Relaxed structures from a DFT study of interstitial H in amorphous In-Ga oxide (In:Ga = 1:2)

They can include metastable forms and reference structures, such as a clean host or a free molecule. Learned potentials proposed many of the starting structures, and made any amorphous part.

A periodic cell (Ga48HIn24O108, charge +1), relaxed in r2SCAN:
181
Lattice="13.0356 0 0 0 13.0356 0 0 0 13.0356" pbc="T T T"
Ga 10.814 0.485 0.09
O 3.825 2.763 0.14
O 1.118 6.48 0.14
O 0.937 1.772 0.178
O 6.452 4.535 0.305
O 4.219 10.929 0.309
O 11.064 2.246 0.535
O 6.172 8.824 0.45
O 3.894 5.657 0.733
O 8.793 8.27 0.711
Ga 9.955 9.805 0.735
Ga 12.829 2.981 0.948
O 3.306 8.448 0.934
In 2.753 1.072 1.029
Ga 4.756 4.089 1.034
O 7.898 2.407 1.278
In 2.333 10.369 1.295
In 5.609 12.152 1.316
Ga 7.959 4.253 1.404
O 0.482 9.309 1.435
In 10.39 6.886 1.456
O 10.928 12.595 1.677
O 1.539 12.417 1.834
O 1.011 4.015 1.932
Ga 0.932 5.87 1.86
O 8.85 10.717 1.878
O 10.902 8.808 2.092
O 9.021 5.516 2.209
In 4.156 7.082 2.241
In 7.354 9.201 2.168
O 4.311 0.353 2.329
O 7.556 0.039 2.369
O 12.216 6.173 2.364
Ga 9.283 12.365 2.58
O 12.499 1.939 2.827
O 4.832 3.613 2.786
O 6.105 10.831 2.842
In 12.769 12.848 2.788
O 5.908 6.108 3.031
O 2.305 6.36 3.026
Ga 12.47 9.2 2.964
O 2.27 1.768 3.085
Ga 7.753 1.834 3.117
O 2.987 10.59 3.294
O 7.557 3.783 3.367
Ga 1.044 3.078 3.532
O 5.104 8.448 3.494
O 9.567 1.533 3.567
In 2.793 12.623 3.646
O 12.512 10.935 3.667
Ga 4.627 10.125 3.831
O 7.826 8.268 3.949
Ga 11.155 2.57 4.056
Ga 5.943 4.563 4.079
Ga 8.844 5.218 4.062
In 3.969 2.379 4.239
O 10.069 6.668 4.337
O 12.921 8.103 4.386
In 6.83 12.114 4.444
O 9.202 12.144 4.432
O 12.648 3.867 4.498
In 12.098 6.112 4.474
Ga 6.241 7.321 4.502
O 6.71 1.14 4.579
Ga 2.706 5.66 4.7
O 2.32 3.823 4.825
O 10.043 3.956 4.773
O 0.967 12.822 4.806
Ga 9.348 8.215 4.986
O 7.336 5.784 5.202
O 4.338 6.2 5.241
O 3.565 0.612 5.32
Ga 0.32 11.149 5.296
O 5.072 11.077 5.316
Ga 9.437 0.734 5.422
O 5.342 3.424 5.436
O 10.48 9.601 5.383
O 11.236 1.276 5.485
O 1.182 6.145 5.655
O 7.567 10.555 5.674
O 1.528 9.878 5.791
Ga 1.024 8.04 5.947
Ga 9.329 10.943 6.049
O 5.957 8.141 6.237
Ga 1.967 0.704 6.337
O 8.572 2.14 6.336
In 0.566 4.2 6.398
O 0.698 2.016 6.55
In 6.491 2.091 6.543
O 11.729 5.536 6.471
Ga 9.727 3.523 6.576
Ga 6.047 9.994 6.631
O 2.875 8.084 6.72
O 9.048 7.578 6.798
O 12.313 11.249 6.799
O 9.331 12.593 6.921
Ga 4.476 7.135 6.958
Ga 12.073 1.477 7.114
Ga 7.427 6.125 7.127
Ga 11.464 9.649 7.242
O 8.915 4.972 7.339
Ga 10.326 6.274 7.316
O 12.642 8.195 7.301
Ga 2.729 9.921 7.256
O 2.123 12.066 7.29
O 6.222 0.178 7.405
O 11.171 3.04 7.648
O 5.65 5.714 7.558
O 3.174 1.476 7.682
O 4.484 10.505 7.739
O 9.74 10.054 7.791
In 4.215 12.678 7.751
O 7.092 10.147 8.273
O 0.785 4.189 8.418
Ga 8.471 8.816 8.417
O 6.396 3.125 8.453
In 7.977 12.565 8.482
O 12.199 0.462 8.623
O 3.316 4.386 8.646
In 0.409 11.646 8.601
O 7.561 7.149 8.774
O 4.649 7.906 8.809
Ga 5.157 4.469 8.857
O 1.914 9.666 8.937
Ga 2.818 2.609 8.995
O 10.784 6.113 9.084
O 8.746 1.428 9.222
O 12.122 10.042 9.231
In 11.891 4.29 9.267
O 1.972 7.082 9.398
In 0.234 8.215 9.367
Ga 1.787 5.276 9.634
Ga 7.725 2.842 9.748
In 5.571 10.55 9.752
O 4.302 12.357 9.846
In 10.625 0.883 9.948
Ga 6.031 7.261 9.888
Ga 3.198 8.419 9.879
O 9.403 8.547 10.037
O 9.611 11.987 10.078
O 1.415 12.312 10.223
O 4.249 2.54 10.309
O 6.905 12.185 10.299
O 8.252 4.498 10.376
O 5.597 5.476 10.399
O 0.023 5.585 10.425
O 1.64 2.511 10.466
In 9.362 6.493 10.516
O 10.943 2.945 10.574
In 10.536 10.163 10.582
O 6.354 8.873 10.807
O 3.84 10.003 10.896
In 5.098 0.786 11.101
O 6.856 2.265 11.32
O 2.629 4.949 11.306
Ga 2.792 11.552 11.257
In 0.811 0.818 11.387
O 12.868 8.136 11.447
O 3.828 7.622 11.518
Ga 8.295 11.959 11.473
O 11.813 0.249 11.606
Ga 3.027 3.199 11.59
Ga 6.947 5.016 11.614
O 7.657 6.76 11.691
O 3.098 0.227 12.11
Ga 12.603 6.238 12.07
O 8.617 10.283 12.133
Ga 7.57 8.591 12.245
Ga 10.763 3.536 12.286
O 10.712 6.501 12.353
O 1.511 10.598 12.358
O 9.046 0.359 12.45
Ga 2.852 6.406 12.456
Ga 4.477 9.133 12.649
O 11.314 10.22 12.551
O 6.297 0.118 12.726
Ga 0.037 9.519 12.664
Ga 7.56 1.463 12.826
H 9.557 5.295 12.771
O 9.194 4.378 12.856
O 12.274 4.407 12.86

A periodic cell (Ga48HIn24O108, charge +1), relaxed in HSE06:
181
Lattice="13.0356 0 0 0 13.0356 0 0 0 13.0356" pbc="T T T"
Ga 10.822 0.479 0.093
O 3.809 2.778 0.147
O 1.117 6.472 0.145
O 0.956 1.789 0.159
O 6.454 4.53 0.295
O 4.185 10.934 0.301
O 6.178 8.865 0.432
O 11.084 2.237 0.53
O 3.901 5.669 0.738
O 8.79 8.269 0.714
Ga 9.964 9.788 0.715
Ga 12.837 2.98 0.932
In 2.75 1.083 1.029
Ga 4.754 4.095 1.037
O 3.317 8.477 0.983
O 7.884 2.386 1.269
In 2.32 10.384 1.309
In 5.575 12.132 1.305
Ga 7.964 4.231 1.388
O 0.48 9.324 1.434
In 10.381 6.88 1.463
O 10.938 12.604 1.684
O 1.53 12.437 1.838
O 0.98 4.015 1.943
Ga 0.913 5.865 1.862
O 8.871 10.712 1.858
O 10.916 8.798 2.069
In 7.376 9.212 2.145
O 9.011 5.509 2.196
O 4.298 0.346 2.3
In 4.126 7.081 2.262
O 7.57 0.024 2.374
O 12.207 6.182 2.373
Ga 9.295 12.349 2.58
O 12.495 1.925 2.85
O 4.827 3.61 2.785
O 6.107 10.817 2.816
In 12.771 12.845 2.797
O 5.876 6.111 3.044
O 2.286 6.346 3.025
Ga 12.468 9.209 2.96
O 2.268 1.792 3.074
Ga 7.768 1.817 3.113
O 7.558 3.773 3.346
O 3.002 10.638 3.288
Ga 1.011 3.071 3.533
O 5.057 8.439 3.52
O 9.571 1.536 3.574
In 2.796 12.661 3.638
O 12.528 10.938 3.671
Ga 4.627 10.13 3.82
O 7.815 8.277 3.928
Ga 8.844 5.217 4.047
Ga 11.146 2.565 4.069
Ga 5.954 4.551 4.059
In 3.912 2.445 4.262
O 10.056 6.679 4.307
O 12.919 8.116 4.386
In 6.854 12.086 4.415
O 9.222 12.139 4.429
O 12.627 3.869 4.503
In 12.083 6.139 4.471
Ga 6.238 7.33 4.486
O 6.815 1.097 4.621
Ga 2.671 5.669 4.707
O 2.285 3.834 4.824
O 10.024 3.954 4.772
O 0.977 12.825 4.806
Ga 9.335 8.215 4.979
O 7.335 5.789 5.183
O 3.548 0.659 5.301
O 4.298 6.184 5.258
O 5.103 11.079 5.294
Ga 0.34 11.156 5.298
Ga 9.403 0.74 5.419
O 5.369 3.401 5.413
O 10.467 9.597 5.385
O 11.205 1.289 5.507
O 1.151 6.153 5.652
O 7.575 10.541 5.657
O 1.539 9.883 5.802
Ga 1.014 8.049 5.954
Ga 9.323 10.942 6.051
O 5.942 8.139 6.219
Ga 1.971 0.714 6.341
O 8.574 2.143 6.374
In 0.517 4.215 6.396
In 6.496 2.085 6.546
O 11.708 5.57 6.452
O 0.697 2.022 6.553
Ga 9.726 3.525 6.575
Ga 6.051 9.992 6.615
O 2.858 8.079 6.73
O 9.053 7.575 6.787
O 12.328 11.25 6.795
Ga 4.464 7.136 6.937
O 9.28 12.591 6.913
Ga 12.07 1.494 7.112
Ga 7.424 6.124 7.107
Ga 11.47 9.66 7.231
O 8.903 4.973 7.322
Ga 10.308 6.263 7.329
O 12.654 8.22 7.317
Ga 2.736 9.91 7.265
O 2.116 12.087 7.303
O 6.2 0.213 7.456
O 11.189 3.071 7.633
O 5.65 5.728 7.554
O 3.178 1.468 7.695
O 4.482 10.522 7.723
O 9.749 10.053 7.784
In 4.206 12.68 7.798
O 7.077 10.104 8.252
O 0.773 4.225 8.401
Ga 8.48 8.812 8.401
O 6.393 3.135 8.462
In 7.971 12.619 8.492
O 12.184 0.471 8.614
In 0.404 11.679 8.597
O 3.325 4.376 8.669
O 7.572 7.145 8.748
O 4.634 7.904 8.799
Ga 5.165 4.488 8.852
O 1.942 9.665 8.95
Ga 2.847 2.602 9.01
O 10.758 6.062 9.091
O 12.141 10.069 9.233
O 8.758 1.435 9.255
In 11.899 4.279 9.278
O 1.962 7.086 9.428
In 0.269 8.268 9.367
Ga 1.777 5.279 9.634
In 5.59 10.536 9.744
Ga 7.705 2.836 9.771
Ga 6.042 7.272 9.83
Ga 3.209 8.413 9.895
O 4.335 12.349 9.87
In 10.639 0.88 9.961
O 9.443 8.531 10.001
O 9.65 11.986 10.085
O 1.418 12.298 10.233
O 4.244 2.52 10.337
O 6.946 12.135 10.283
O 8.234 4.484 10.408
O 5.606 5.508 10.387
O 0.023 5.552 10.441
O 1.645 2.497 10.456
In 9.388 6.497 10.538
O 10.957 2.937 10.576
In 10.549 10.152 10.565
O 6.375 8.851 10.777
O 3.867 10.003 10.894
In 5.087 0.779 11.129
O 6.85 2.193 11.318
O 2.628 4.941 11.303
Ga 2.799 11.537 11.275
In 0.831 0.809 11.39
O 12.878 8.135 11.436
Ga 8.329 11.935 11.459
O 11.83 0.267 11.614
Ga 3.014 3.192 11.594
Ga 6.94 5.059 11.617
O 3.789 7.642 11.553
O 7.7 6.766 11.706
O 3.093 0.224 12.116
Ga 12.608 6.237 12.066
O 8.637 10.257 12.111
Ga 7.565 8.592 12.235
Ga 10.778 3.525 12.284
O 10.723 6.5 12.366
O 1.519 10.586 12.365
O 9.052 0.328 12.463
Ga 2.846 6.383 12.456
O 11.319 10.204 12.532
O 6.29 0.08 12.729
Ga 4.457 9.137 12.672
Ga 0.043 9.512 12.661
Ga 7.557 1.417 12.831
H 9.567 5.277 12.783
O 9.218 4.362 12.865
O 12.274 4.405 12.862

A periodic cell (Ga48HIn24O108, charge +1), relaxed in r2SCAN:
181
Lattice="13.0356 0 0 0 13.0356 0 0 0 13.0356" pbc="T T T"
Ga 10.93 0.462 0.087
O 1.113 6.432 0.145
O 3.934 2.76 0.155
O 4.249 10.962 0.163
O 6.422 4.693 0.325
O 6.16 8.824 0.446
O 11.427 2.175 0.504
Ga 13.014 3.165 0.659
O 8.802 8.329 0.669
Ga 9.997 9.828 0.736
O 3.853 5.666 0.761
In 2.838 1.094 0.996
O 3.353 8.525 0.954
Ga 4.77 4.107 1.067
In 2.349 10.412 1.231
In 5.664 12.153 1.243
O 7.097 2.353 1.43
Ga 7.862 4.144 1.415
In 10.349 6.841 1.368
O 0.491 9.329 1.369
O 10.967 12.569 1.671
O 8.879 10.796 1.827
O 1.529 12.486 1.753
O 0.986 4.036 1.93
Ga 0.923 5.913 1.888
O 9.037 5.41 2.099
O 10.89 8.776 2.062
In 7.424 9.25 2.093
In 4.18 7.117 2.225
O 4.365 0.312 2.31
O 12.201 6.211 2.351
O 7.503 13.024 2.519
Ga 9.323 12.428 2.599
O 6.065 10.757 2.766
In 12.771 12.798 2.804
O 4.673 3.833 2.883
Ga 12.474 9.169 2.876
O 2.284 1.784 3.001
O 12.521 1.826 2.997
O 5.969 6.221 3.017
Ga 7.682 1.862 3.141
O 2.292 6.412 3.061
O 2.946 10.623 3.251
O 9.539 1.56 3.4
O 7.493 3.834 3.411
Ga 0.944 2.999 3.484
O 12.503 10.875 3.636
In 2.778 12.654 3.596
O 4.862 8.398 3.723
Ga 4.59 10.144 3.791
O 7.841 8.387 3.92
Ga 11.105 2.536 4.024
Ga 8.796 5.234 3.982
In 3.895 2.442 4.244
Ga 5.854 4.701 4.175
O 10.016 6.707 4.273
O 12.96 8.068 4.304
In 12.031 6.089 4.448
In 6.861 12.07 4.384
O 9.321 12.168 4.432
O 12.595 3.896 4.47
Ga 6.31 7.428 4.46
O 9.967 3.936 4.688
Ga 2.701 5.536 4.65
O 2.222 3.744 4.826
O 0.954 12.75 4.791
O 7.264 1.088 4.883
Ga 9.348 8.258 5
O 7.347 5.856 5.194
O 4.361 5.952 5.231
O 3.524 0.638 5.265
Ga 0.245 11.1 5.284
O 5.09 11.139 5.251
Ga 9.239 0.835 5.391
O 5.416 3.295 5.393
O 10.456 9.65 5.447
O 11.065 1.332 5.51
Ga 1.356 7.99 5.508
O 1.178 6.122 5.615
O 7.568 10.584 5.67
O 1.457 9.822 5.777
Ga 9.321 11.048 6.027
O 5.989 8.157 6.223
Ga 1.934 0.674 6.313
In 0.513 4.137 6.376
O 11.54 5.41 6.425
O 0.625 1.949 6.512
Ga 10.045 3.937 6.549
O 3.003 8.099 6.487
Ga 6.021 10.023 6.596
In 6.516 2.141 6.673
O 8.72 2.406 6.657
O 9.043 7.698 6.824
O 12.3 11.195 6.819
Ga 4.541 7.091 6.887
O 9.193 12.719 6.9
Ga 11.989 1.443 7.104
Ga 7.529 6.212 7.127
Ga 2.699 9.906 7.203
Ga 11.306 9.709 7.345
O 2.108 12.036 7.258
O 9.034 5.174 7.422
O 6.185 0.243 7.496
O 5.723 5.727 7.52
Ga 10.549 6.593 7.481
O 11.945 7.985 7.538
O 3.166 1.475 7.628
H 8.894 2.058 7.593
O 11.239 3.057 7.699
O 4.436 10.508 7.676
O 9.611 10.261 7.845
In 4.184 12.683 7.763
O 7.011 10.189 8.265
O 0.739 4.326 8.356
Ga 8.427 8.884 8.402
O 6.4 3.192 8.536
In 7.954 12.499 8.53
O 12.129 0.424 8.617
O 3.347 4.375 8.63
In 0.399 11.611 8.611
O 7.503 7.251 8.762
O 4.554 7.87 8.755
O 1.783 9.599 8.8
Ga 5.17 4.555 8.852
Ga 2.917 2.58 8.997
O 8.753 1.553 9.101
O 10.843 6.065 9.23
O 1.878 7.064 9.319
In 0.087 8.162 9.334
O 12.054 10.094 9.276
In 11.925 4.234 9.378
Ga 1.799 5.246 9.624
In 5.495 10.564 9.732
Ga 7.735 2.917 9.828
Ga 5.981 7.329 9.837
Ga 3.097 8.379 9.845
O 4.263 12.352 9.856
In 10.592 0.909 9.984
O 9.409 8.587 9.992
O 9.483 12.127 10.17
O 1.467 12.33 10.17
O 1.572 2.529 10.281
O 6.831 12.199 10.278
O 4.186 2.453 10.39
O 5.592 5.555 10.39
O 8.278 4.535 10.549
O 0.089 5.494 10.517
In 9.419 6.54 10.618
In 10.403 10.289 10.586
O 10.943 2.906 10.68
O 6.228 8.907 10.836
O 3.731 9.964 10.8
In 5.202 0.75 11.108
Ga 2.826 11.587 11.25
In 0.798 0.858 11.252
O 6.859 2.179 11.294
O 2.65 4.86 11.296
O 12.95 8.145 11.426
O 3.73 7.604 11.503
O 11.882 0.179 11.576
Ga 2.887 3.069 11.666
Ga 6.908 5.159 11.652
O 7.662 6.862 11.678
Ga 8.098 12.115 11.658
O 3.175 0.247 12.106
Ga 12.59 6.292 12.063
O 8.551 10.364 12.088
Ga 7.547 8.671 12.216
O 10.74 6.64 12.329
O 1.493 10.675 12.332
Ga 10.613 3.475 12.415
Ga 2.834 6.317 12.427
O 9.149 0.482 12.527
O 11.301 10.242 12.514
Ga 4.473 9.117 12.582
Ga 0.036 9.566 12.599
O 6.607 0 12.689
Ga 7.755 1.736 12.858
O 1.283 2.137 12.88
O 12.076 4.526 12.874
O 8.91 3.386 13.021

A periodic cell (Ga48HIn24O108, charge +1), relaxed in HSE06:
181
Lattice="13.0356 0 0 0 13.0356 0 0 0 13.0356" pbc="T T T"
Ga 10.929 0.462 0.094
O 1.113 6.416 0.147
O 3.909 2.777 0.163
O 4.224 10.95 0.173
O 6.43 4.667 0.312
O 6.166 8.854 0.426
O 11.443 2.169 0.504
Ga 13.024 3.164 0.626
O 8.797 8.327 0.67
Ga 10 9.811 0.724
O 3.871 5.677 0.758
In 2.833 1.096 0.987
O 3.358 8.535 0.992
Ga 4.771 4.112 1.064
In 2.339 10.416 1.244
In 5.636 12.14 1.228
O 7.133 2.337 1.435
Ga 7.875 4.129 1.402
In 10.348 6.836 1.368
O 0.487 9.342 1.372
O 10.968 12.584 1.684
O 8.899 10.778 1.827
O 1.518 12.498 1.76
O 0.957 4.021 1.924
Ga 0.906 5.895 1.887
O 10.906 8.763 2.04
O 9.037 5.408 2.088
In 7.43 9.258 2.079
In 4.153 7.109 2.244
O 4.35 0.301 2.281
O 12.193 6.201 2.358
O 7.525 13.015 2.535
Ga 9.33 12.401 2.61
O 6.073 10.762 2.745
In 12.771 12.792 2.812
O 4.688 3.819 2.875
Ga 12.473 9.172 2.878
O 2.289 1.8 2.985
O 12.516 1.804 3.043
O 5.941 6.219 3.025
Ga 7.699 1.852 3.149
O 2.282 6.381 3.054
O 2.963 10.655 3.243
O 9.542 1.568 3.44
O 7.502 3.834 3.4
Ga 0.931 2.992 3.48
O 12.512 10.873 3.644
In 2.774 12.677 3.585
O 4.859 8.406 3.71
Ga 4.6 10.153 3.771
O 7.835 8.388 3.903
Ga 8.798 5.233 3.972
Ga 11.106 2.532 4.053
In 3.878 2.466 4.246
Ga 5.867 4.69 4.159
O 10.009 6.713 4.26
O 12.964 8.062 4.298
In 12.017 6.092 4.447
Ga 6.305 7.433 4.447
In 6.868 12.069 4.376
O 9.341 12.166 4.442
O 12.594 3.901 4.477
O 9.972 3.947 4.693
Ga 2.686 5.534 4.658
O 2.209 3.745 4.818
O 0.962 12.746 4.793
O 7.265 1.079 4.889
Ga 9.337 8.256 4.997
O 3.506 0.666 5.245
O 7.346 5.864 5.179
O 4.34 5.953 5.238
O 5.109 11.139 5.229
Ga 0.256 11.104 5.293
Ga 9.237 0.83 5.396
O 5.424 3.289 5.378
O 11.054 1.344 5.545
Ga 1.349 7.991 5.511
O 10.442 9.645 5.456
O 1.172 6.126 5.616
O 7.567 10.586 5.654
O 1.458 9.82 5.785
Ga 9.31 11.046 6.035
O 5.974 8.166 6.203
Ga 1.938 0.679 6.314
In 0.498 4.146 6.376
O 11.536 5.435 6.417
O 0.632 1.955 6.523
Ga 10.039 3.942 6.548
O 2.99 8.097 6.492
Ga 6.02 10.029 6.582
In 6.511 2.143 6.669
O 8.707 2.409 6.664
O 9.049 7.698 6.818
O 12.314 11.182 6.829
Ga 4.536 7.096 6.868
O 9.158 12.714 6.903
Ga 11.998 1.463 7.119
Ga 7.532 6.218 7.111
Ga 2.7 9.897 7.208
Ga 11.303 9.71 7.347
O 2.099 12.052 7.271
O 9.028 5.181 7.403
O 6.167 0.27 7.52
O 5.724 5.745 7.515
Ga 10.546 6.594 7.491
O 3.175 1.467 7.635
H 8.884 2.067 7.592
O 11.933 7.994 7.586
O 11.246 3.081 7.693
O 4.43 10.523 7.659
O 9.612 10.258 7.844
In 4.177 12.684 7.795
O 7 10.178 8.249
O 0.731 4.347 8.347
Ga 8.426 8.889 8.399
O 6.395 3.201 8.533
In 7.941 12.542 8.541
O 12.127 0.436 8.625
O 3.356 4.37 8.646
In 0.403 11.626 8.617
O 7.505 7.26 8.737
O 4.542 7.87 8.75
Ga 5.178 4.573 8.842
O 1.792 9.602 8.806
Ga 2.942 2.577 8.999
O 8.754 1.559 9.112
O 10.808 6.031 9.232
In 0.108 8.207 9.342
O 12.062 10.119 9.289
In 11.923 4.236 9.377
O 1.87 7.074 9.351
Ga 1.79 5.25 9.623
In 5.505 10.555 9.726
Ga 7.719 2.914 9.835
Ga 5.987 7.338 9.798
Ga 3.106 8.378 9.859
O 4.28 12.341 9.865
In 10.589 0.904 9.986
O 9.421 8.587 9.981
O 9.488 12.128 10.173
O 1.463 12.324 10.194
O 1.584 2.518 10.267
O 6.843 12.177 10.275
O 4.188 2.43 10.402
O 5.602 5.578 10.378
O 0.084 5.479 10.518
O 8.263 4.525 10.558
In 9.438 6.552 10.636
In 10.401 10.29 10.579
O 10.959 2.894 10.673
O 6.25 8.896 10.804
O 3.749 9.965 10.802
In 5.203 0.733 11.12
In 0.777 0.871 11.221
O 6.867 2.132 11.291
O 2.645 4.854 11.293
Ga 2.832 11.581 11.271
O 12.952 8.147 11.426
O 3.707 7.62 11.53
O 11.878 0.198 11.579
Ga 6.909 5.181 11.648
Ga 2.89 3.062 11.658
O 7.69 6.864 11.685
Ga 8.102 12.103 11.658
O 3.219 0.234 12.121
Ga 12.596 6.29 12.055
O 8.559 10.354 12.082
Ga 7.544 8.675 12.204
O 10.753 6.641 12.34
O 1.502 10.662 12.344
Ga 10.621 3.454 12.407
Ga 2.833 6.302 12.428
O 9.15 0.466 12.535
O 11.3 10.231 12.502
Ga 4.455 9.114 12.608
Ga 0.036 9.566 12.601
O 6.608 13.005 12.694
Ga 7.763 1.72 12.858
O 1.284 2.123 12.854
O 12.075 4.515 12.854
O 8.923 3.366 13.015

A periodic cell (Ga48HIn24O108, charge +1), relaxed in r2SCAN:
181
Lattice="13.0356 0 0 0 13.0356 0 0 0 13.0356" pbc="T T T"
O 1.091 6.444 0.048
Ga 10.915 0.521 0.13
O 4.007 2.734 0.138
O 4.293 10.964 0.232
O 6.455 4.704 0.364
O 6.236 8.818 0.404
O 11.425 2.248 0.519
Ga 0.001 3.178 0.597
O 8.857 8.307 0.613
O 3.819 5.605 0.724
Ga 10.013 9.85 0.75
O 3.379 8.501 0.946
In 2.877 1.087 1.015
Ga 4.813 4.093 1.077
In 2.376 10.414 1.234
In 10.35 6.837 1.332
In 5.73 12.162 1.253
O 7.141 2.349 1.427
Ga 7.903 4.122 1.433
O 0.536 9.3 1.393
O 1.541 12.502 1.733
O 10.972 12.586 1.681
Ga 0.933 5.92 1.81
O 0.968 4.035 1.876
O 10.95 8.752 2.019
O 8.968 10.713 1.989
O 9.108 5.351 2.107
In 7.448 9.221 2.067
In 4.159 7.067 2.221
O 4.403 0.319 2.294
O 12.208 6.194 2.26
O 7.545 12.977 2.459
Ga 9.355 12.413 2.645
O 6.085 10.724 2.76
In 12.799 12.799 2.818
O 4.724 3.795 2.875
Ga 12.502 9.159 2.904
O 2.296 1.81 2.981
O 12.516 1.812 3.035
O 5.952 6.187 3.022
O 2.281 6.365 3.004
Ga 7.674 1.807 3.142
O 2.973 10.659 3.24
O 9.531 1.547 3.402
O 7.531 3.807 3.423
Ga 0.933 3.023 3.46
O 12.57 10.874 3.646
In 2.834 12.685 3.597
O 4.846 8.37 3.704
Ga 4.595 10.118 3.782
O 7.822 8.329 3.889
Ga 11.076 2.53 4.046
Ga 8.841 5.18 4.009
Ga 5.901 4.662 4.164
O 10.023 6.684 4.217
In 3.861 2.51 4.281
O 12.557 3.931 4.4
In 12.05 6.12 4.368
O 12.919 8.083 4.353
In 6.896 11.993 4.366
Ga 6.278 7.4 4.462
O 9.291 12.161 4.484
Ga 2.653 5.621 4.675
O 7.14 1.006 4.814
O 2.189 3.793 4.783
O 9.995 3.936 4.82
O 1.006 12.781 4.765
Ga 9.339 8.223 4.949
O 7.361 5.822 5.193
O 3.543 0.685 5.276
O 4.329 5.993 5.253
Ga 0.387 11.106 5.271
O 5.119 11.083 5.251
O 5.404 3.333 5.421
O 10.474 9.598 5.416
Ga 9.188 0.798 5.472
O 11.023 1.317 5.528
O 1.154 6.123 5.639
O 7.606 10.488 5.657
O 1.584 9.827 5.778
Ga 1.024 7.998 5.912
Ga 9.335 10.971 6.072
O 5.977 8.132 6.231
Ga 1.939 0.738 6.295
In 0.369 4.186 6.345
O 11.703 5.611 6.401
O 0.593 1.976 6.481
In 6.509 2.112 6.641
O 8.597 2.254 6.554
Ga 6.05 10.002 6.604
Ga 9.813 3.597 6.667
O 9.05 7.581 6.746
O 2.903 7.996 6.72
O 12.326 11.24 6.744
Ga 4.522 7.072 6.911
O 9.214 12.606 6.961
Ga 11.974 1.424 7.077
Ga 7.527 6.208 7.102
Ga 11.458 9.647 7.201
Ga 2.777 9.835 7.233
Ga 10.385 6.362 7.326
O 12.677 8.231 7.288
O 2.089 12.117 7.255
O 6.132 0.242 7.516
O 9.019 5.051 7.479
O 5.759 5.719 7.515
O 3.116 1.545 7.645
O 11.371 3.135 7.653
O 4.476 10.53 7.698
In 4.129 12.727 7.811
O 9.758 10.034 7.853
O 1.011 4.209 8.284
O 7.068 10.185 8.257
Ga 8.435 8.898 8.521
In 0.377 11.708 8.54
In 7.924 12.633 8.546
O 12.094 0.456 8.623
O 6.387 3.137 8.552
O 3.422 4.416 8.696
Ga 5.236 4.546 8.837
O 7.619 7.197 8.793
O 4.681 7.836 8.807
Ga 2.66 2.681 8.943
O 1.974 9.661 8.911
O 10.854 6.659 9.099
O 12.106 10.119 9.239
O 8.723 1.464 9.317
In 0.28 8.364 9.334
H 11.713 6.183 9.432
In 12.459 3.591 9.541
Ga 1.903 5.336 9.506
O 1.948 7.123 9.506
In 5.556 10.595 9.727
Ga 7.746 2.906 9.817
Ga 6.09 7.287 9.939
Ga 3.263 8.396 9.886
O 4.26 12.358 9.897
In 10.574 0.813 10.065
O 1.159 2.438 10.121
O 12.852 5.586 10.168
O 9.504 12.034 10.183
O 1.448 12.247 10.16
O 9.197 8.691 10.27
O 6.846 12.224 10.288
O 3.822 2.35 10.425
O 5.623 5.486 10.406
O 8.327 4.542 10.511
In 9.353 6.544 10.592
In 10.497 10.26 10.588
O 10.911 2.834 10.658
O 6.327 8.953 10.792
O 3.851 9.956 10.878
In 5.122 0.815 11.132
Ga 2.824 11.514 11.216
In 0.886 0.737 11.341
O 6.734 2.337 11.315
O 2.423 4.849 11.285
O 12.869 8.132 11.388
O 3.863 7.565 11.526
O 7.564 6.845 11.627
Ga 8.122 12.136 11.65
O 11.92 0.182 11.66
Ga 6.936 5.074 11.668
Ga 2.827 3.126 11.776
Ga 12.576 6.258 11.918
O 3.044 0.178 12.126
Ga 7.643 8.72 12.146
O 10.7 6.473 12.264
O 8.547 10.467 12.283
O 1.53 10.571 12.312
Ga 10.609 3.514 12.358
Ga 2.843 6.336 12.393
O 9.156 0.55 12.471
O 11.338 10.218 12.525
O 12.217 4.448 12.59
Ga 4.543 9.127 12.635
Ga 0.052 9.501 12.637
O 6.572 0.082 12.658
Ga 7.713 1.764 12.815
O 1.373 2.217 12.815
O 8.906 3.426 12.962
